Relaxed crystal structures

Cu2AlBSe4 (I-4), relaxed in r2SCAN+rVV10:
{"group": "I-4", "cell": {"a": 5.402, "c": 10.413}, "sites": [["Cu", "2a", 0, 0, 0], ["Cu", "2c", 0, 0.5, 0.25], ["Al", "2b", 0, 0, 0.5], ["B", "2d", 0, 0.5, 0.75], ["Se", "8g", 0.2221, 0.2747, 0.8645]]}

Cu2MgSnSe4 (I-4), relaxed in r2SCAN+rVV10:
{"group": "I-4", "cell": {"a": 5.727, "c": 11.548}, "sites": [["Cu", "2a", 0, 0, 0], ["Cu", "2c", 0, 0.5, 0.25], ["Mg", "2b", 0, 0, 0.5], ["Sn", "2d", 0, 0.5, 0.75], ["Se", "8g", 0.226, 0.2504, 0.1238]]}

Sr2Cu2ZrSe5 (C2/m), relaxed in r2SCAN+rVV10:
{"group": "C2/m", "cell": {"a": 13.512, "b": 4.023, "c": 9.428, "beta": 116.14}, "sites": [["Sr", "4i", 0.172, 0, 0.7015], ["Cu", "4i", 0.4469, 0, 0.7164], ["Zr", "2a", 0, 0, 0], ["Se", "2d", 0, 0.5, 0.5], ["Se", "4i", 0.1563, 0, 0.3052], ["Se", "4i", 0.3794, 0, 0.0538]]}

Cu2MgZrSe4 (I-42m), relaxed in r2SCAN+rVV10:
{"group": "I-42m", "cell": {"a": 5.816, "c": 11.205}, "sites": [["Mg", "2a", 0, 0, 0], ["Zr", "2b", 0, 0, 0.5], ["Cu", "4d", 0, 0.5, 0.25], ["Se", "8i", 0.251, 0.251, 0.1353]]}
